Relaxed structures: Fm-3m BaF2(111) on F-43m ZnTe(111)B

4 cells of BaF2(111) on 4 of ZnTe(111)B, with [01-1] along [10-1]; the film is strained by −1.1% and −1.1% in the plane and +1.1% along its normal. The learned potential PET-MAD placed the film on the substrate, for up to three pairs of terminations. DFT then relaxed up to 6 Å on each side of the interface, with the rest of the substrate held and the rest of the film rigid, and the same atoms of each slab alone.

The interface (24 Ba, 48 F, 28 Te and 28 Zn atoms), relaxed in r2SCAN+rVV10:
128
Lattice="8.606 0 0 -4.303 7.453 0 0 0 57.6" pbc="T T F"
Te -0.002 0.243 6.813
Zn 4.298 2.672 6.78
Te -1.947 3.61 6.809
Te 1.938 3.608 6.808
Zn -2.308 6.126 6.779
Zn 2.311 6.12 6.778
Te 4.305 0.005 6.867
Zn 0.003 0.014 9.457
Zn 4.305 0.005 9.542
Zn -2.14 3.726 9.456
Zn 2.144 3.726 9.455
Te 2.147 1.25 10.384
Te 6.461 1.249 10.383
Te 0 4.966 10.383
Te 4.303 4.972 10.352
Zn 2.152 1.242 13.006
Zn 6.455 1.242 13.006
Zn 0 4.969 13.006
Zn 4.303 4.969 13.006
Te 0 2.484 13.885
Te 4.303 2.484 13.885
Te -2.151 6.211 13.885
Te 2.152 6.211 13.885
Zn 0 2.484 16.52
Zn 4.303 2.484 16.52
Zn -2.151 6.211 16.52
Zn 2.152 6.211 16.52
Te 0 0 17.398
Te 4.303 0 17.398
Te -2.151 3.726 17.398
Te 2.151 3.726 17.398
Zn 0 0 20.033
Zn 4.303 0 20.033
Zn -2.151 3.726 20.033
Zn 2.151 3.726 20.033
Te 2.152 1.242 20.912
Te 6.455 1.242 20.912
Te 0 4.969 20.912
Te 4.303 4.969 20.912
Zn 2.152 1.242 23.547
Zn 6.455 1.242 23.547
Zn 0 4.969 23.547
Zn 4.303 4.969 23.547
Te 4.304 2.484 24.217
Te 0.001 2.482 24.477
Te -2.15 6.21 24.479
Te 2.154 6.211 24.477
Zn 4.302 2.484 26.707
Zn -0.009 2.354 27.151
Zn -2.275 6.284 27.151
Zn 2.259 6.285 27.151
Te 4.3 0.04 28.007
Te 2.176 3.713 27.996
Te 6.422 3.712 28.004
Te 8.601 0.004 28.223
Zn 4.294 2.496 29.125
F 4.306 2.495 31.02
F 0.005 2.51 31.244
F -2.134 6.215 31.244
F 2.144 6.214 31.245
Ba 0.005 0.011 31.956
Ba -2.091 3.77 32.017
Ba 2.1 3.77 32.02
Ba 0.005 7.399 32.019
F 2.208 1.283 32.909
F 6.409 1.283 32.908
F 4.308 4.921 32.908
F 0.004 4.98 32.973
F 0.005 0.012 34.627
F 4.309 0.001 34.659
F -2.137 3.744 34.658
F 2.147 3.744 34.659
Ba 2.156 1.254 35.577
Ba 6.461 1.254 35.577
Ba 0.005 4.981 35.621
Ba 4.309 4.981 35.577
F 0.006 2.496 36.504
F 4.309 2.496 36.504
F -2.146 6.223 36.504
F 2.157 6.223 36.504
F 2.157 1.254 38.267
F 6.46 1.254 38.267
F 0.006 4.981 38.267
F 4.309 4.981 38.267
Ba 0.006 2.496 39.181
Ba 4.309 2.496 39.181
Ba -2.146 6.223 39.181
Ba 2.157 6.223 39.181
F 0.006 0.012 40.095
F 4.309 0.012 40.095
F -2.146 3.738 40.095
F 2.157 3.738 40.095
F 0.006 2.496 41.858
F 4.309 2.496 41.858
F -2.146 6.223 41.858
F 2.157 6.223 41.858
Ba 0.006 0.012 42.772
Ba 4.309 0.012 42.772
Ba -2.146 3.738 42.772
Ba 2.157 3.738 42.772
F 2.157 1.254 43.686
F 6.46 1.254 43.686
F 0.006 4.981 43.686
F 4.309 4.981 43.686
F 0.006 0.012 45.449
F 4.309 0.012 45.449
F -2.146 3.738 45.449
F 2.157 3.738 45.449
Ba 2.156 1.251 46.375
Ba 6.459 1.251 46.375
Ba 0.004 4.977 46.375
Ba 4.307 4.977 46.375
F 0.005 2.498 47.307
F 4.308 2.498 47.307
F -2.147 6.224 47.307
F 2.156 6.224 47.307
F 2.16 1.252 49.031
F 6.463 1.252 49.031
F 0.008 4.978 49.031
F 4.311 4.978 49.031
Ba 0.008 2.492 49.963
Ba 4.311 2.492 49.963
Ba -2.143 6.218 49.963
Ba 2.16 6.218 49.963
F 0.007 0.012 50.819
F 4.31 0.012 50.819
F -2.144 3.738 50.819
F 2.158 3.738 50.819

The strained slab of Fm-3m BaF2(111) alone (24 Ba and 48 F atoms), relaxed in r2SCAN+rVV10:
72
Lattice="8.606 0 0 -4.303 7.453 0 0 0 33.6" pbc="T T F"
F 0.009 2.498 6.958
F 4.311 2.496 6.958
F -2.142 6.224 6.958
F 2.16 6.223 6.959
Ba 0.007 0.011 7.814
Ba 4.307 0.01 7.814
Ba -2.145 3.737 7.814
Ba 2.158 3.738 7.814
F 2.159 1.253 8.747
F 6.462 1.253 8.747
F 0.008 4.979 8.745
F 4.311 4.978 8.745
F 0.01 0.014 10.469
F 4.311 0.015 10.469
F -2.141 3.742 10.469
F 2.161 3.743 10.469
Ba 2.158 1.256 11.401
Ba 6.462 1.254 11.401
Ba 0.007 4.982 11.401
Ba 4.31 4.981 11.401
F 0.008 2.498 12.326
F 4.311 2.498 12.326
F -2.143 6.225 12.326
F 2.16 6.225 12.326
F 2.16 1.256 14.089
F 6.463 1.256 14.089
F 0.008 4.983 14.089
F 4.311 4.983 14.089
Ba 0.008 2.498 15.003
Ba 4.311 2.498 15.003
Ba -2.143 6.225 15.003
Ba 2.16 6.225 15.003
F 0.008 0.014 15.917
F 4.311 0.014 15.917
F -2.143 3.741 15.917
F 2.16 3.741 15.917
F 0.008 2.498 17.68
F 4.311 2.498 17.68
F -2.143 6.225 17.68
F 2.16 6.225 17.68
Ba 0.008 0.014 18.594
Ba 4.311 0.014 18.594
Ba -2.143 3.74 18.594
Ba 2.16 3.74 18.594
F 2.16 1.256 19.508
F 6.463 1.256 19.508
F 0.008 4.983 19.508
F 4.311 4.983 19.508
F 0.008 0.014 21.271
F 4.311 0.014 21.271
F -2.143 3.741 21.271
F 2.16 3.741 21.271
Ba 2.158 1.253 22.197
Ba 6.461 1.253 22.197
Ba 0.007 4.979 22.197
Ba 4.31 4.979 22.197
F 0.007 2.5 23.129
F 4.31 2.5 23.129
F -2.144 6.226 23.129
F 2.159 6.226 23.129
F 2.162 1.254 24.853
F 6.465 1.254 24.853
F 0.011 4.98 24.853
F 4.314 4.98 24.853
Ba 0.011 2.494 25.785
Ba 4.314 2.494 25.785
Ba -2.141 6.22 25.785
Ba 2.162 6.22 25.785
F 0.01 0.014 26.642
F 4.312 0.014 26.642
F -2.142 3.74 26.642
F 2.161 3.74 26.642

The interface (24 Ba, 48 F, 28 Te and 28 Zn atoms), relaxed in r2SCAN+rVV10:
128
Lattice="8.606 0 0 -4.303 7.453 0 0 0 60.48" pbc="T T F"
Te 6.228 3.832 6.81
Zn 6.445 3.729 9.2
Zn 2.162 3.821 10.443
Zn 0.097 7.396 10.437
Zn 4.229 7.4 10.448
Te 2.164 1.238 10.664
Te 6.462 1.397 10.675
Te -0.132 4.882 10.668
Te 4.439 4.893 10.707
Zn 2.154 1.243 13.396
Zn 6.456 1.25 13.369
Zn -0.005 4.965 13.365
Zn 4.31 4.966 13.382
Te 0 2.484 14.217
Te 4.303 2.484 14.217
Te -2.151 6.211 14.217
Te 2.152 6.211 14.217
Zn 0 2.484 16.852
Zn 4.303 2.484 16.852
Zn -2.151 6.211 16.852
Zn 2.152 6.211 16.852
Te 0 0 17.73
Te 4.303 0 17.73
Te -2.151 3.726 17.73
Te 2.151 3.726 17.73
Zn 0 0 20.365
Zn 4.303 0 20.365
Zn -2.151 3.726 20.365
Zn 2.151 3.726 20.365
Te 2.152 1.242 21.244
Te 6.455 1.242 21.244
Te 0 4.969 21.244
Te 4.303 4.969 21.244
Zn 2.152 1.242 23.879
Zn 6.455 1.242 23.879
Zn 0 4.969 23.879
Zn 4.303 4.969 23.879
Te 0 2.484 24.757
Te 4.303 2.484 24.757
Te -2.151 6.211 24.757
Te 2.152 6.211 24.757
Zn 4.3 2.37 27.406
Zn -0.002 2.45 27.38
Zn -2.104 6.256 27.392
Zn 2.101 6.26 27.393
Te -2.15 3.73 28.177
Te 2.149 3.733 28.177
Te 4.304 7.438 28.191
Te 0 7.387 28.495
Zn 2.635 3.495 30.689
Zn 5.969 3.491 30.69
Zn -0.001 0.064 30.785
Zn 4.296 0.146 31.322
Te 4.303 5.083 31.817
Te 2.041 1.335 31.875
Te 6.558 1.325 31.871
F -0.007 6.367 32.84
F -2.097 3.788 34.233
F 2.101 3.789 34.234
F 0.002 0.032 34.29
Ba -2.141 6.239 34.807
Ba 2.145 6.239 34.809
Ba 0.001 2.512 34.885
Ba 4.305 2.66 34.856
F 2.317 1.231 35.766
F 6.294 1.232 35.766
F 4.305 5.037 35.785
F 0.002 5.115 35.809
F 0.003 2.518 37.497
F 4.305 2.568 37.505
F -2.153 6.26 37.494
F 2.158 6.261 37.494
Ba 2.165 1.288 38.423
Ba 6.445 1.288 38.424
Ba 0.002 5.024 38.431
Ba 4.305 5.035 38.438
F 0.002 0.053 39.354
F 4.305 0.053 39.354
F -2.149 3.78 39.354
F 2.154 3.78 39.354
F 2.154 1.296 41.117
F 6.457 1.296 41.117
F 0.003 5.022 41.117
F 4.306 5.022 41.117
Ba 0.002 0.053 42.031
Ba 4.305 0.053 42.031
Ba -2.149 3.78 42.031
Ba 2.154 3.78 42.031
F 0.002 2.538 42.945
F 4.305 2.538 42.945
F -2.149 6.264 42.945
F 2.154 6.264 42.945
F 0.003 0.053 44.708
F 4.306 0.053 44.708
F -2.149 3.78 44.708
F 2.154 3.78 44.708
Ba 0.002 2.538 45.622
Ba 4.305 2.538 45.622
Ba -2.149 6.264 45.622
Ba 2.154 6.264 45.622
F 2.154 1.296 46.536
F 6.457 1.296 46.536
F 0.002 5.022 46.536
F 4.305 5.022 46.536
F 0.002 2.538 48.299
F 4.306 2.538 48.299
F -2.149 6.264 48.299
F 2.154 6.264 48.299
Ba 2.15 1.295 49.225
Ba 6.453 1.295 49.225
Ba -0.001 5.021 49.225
Ba 4.302 5.021 49.225
F 0.003 0.055 50.157
F 4.306 0.055 50.157
F -2.148 3.782 50.157
F 2.155 3.782 50.157
F 2.153 1.292 51.881
F 6.456 1.292 51.881
F 0.002 5.019 51.881
F 4.304 5.019 51.881
Ba 0 0.049 52.813
Ba 4.303 0.049 52.813
Ba -2.152 3.775 52.813
Ba 2.151 3.775 52.813
F 0.003 2.536 53.67
F 4.306 2.536 53.67
F -2.149 6.263 53.67
F 2.154 6.263 53.67
